Relaxed crystal structures

CuAu2SbTe4 (I-42m), relaxed in r2SCAN+rVV10:
{"group": "I-42m", "cell": {"a": 6.215, "c": 12.487}, "sites": [["Au", "4d", 0, 0.5, 0.25], ["Cu", "2a", 0, 0, 0], ["Sb", "2b", 0, 0, 0.5], ["Te", "8i", 0.2274, 0.2274, 0.1264]]}

Ag2CuAsTe4 (I-42m), relaxed in r2SCAN+rVV10:
{"group": "I-42m", "cell": {"a": 6.077, "c": 12.682}, "sites": [["Ag", "4d", 0, 0.5, 0.25], ["Cu", "2a", 0, 0, 0], ["As", "2b", 0, 0, 0.5], ["Te", "8i", 0.2414, 0.2414, 0.1182]]}

Ag2BiCuTe4 (I-42m), relaxed in r2SCAN+rVV10:
{"group": "I-42m", "cell": {"a": 6.279, "c": 12.766}, "sites": [["Ag", "4d", 0, 0.5, 0.25], ["Cu", "2a", 0, 0, 0], ["Bi", "2b", 0, 0, 0.5], ["Te", "8i", 0.2206, 0.2206, 0.1262]]}

CuAu2AsTe4 (I-42m), relaxed in r2SCAN+rVV10:
{"group": "I-42m", "cell": {"a": 6.13, "c": 12.272}, "sites": [["Au", "4d", 0, 0.5, 0.25], ["Cu", "2a", 0, 0, 0], ["As", "2b", 0, 0, 0.5], ["Te", "8i", 0.2375, 0.2375, 0.1221]]}
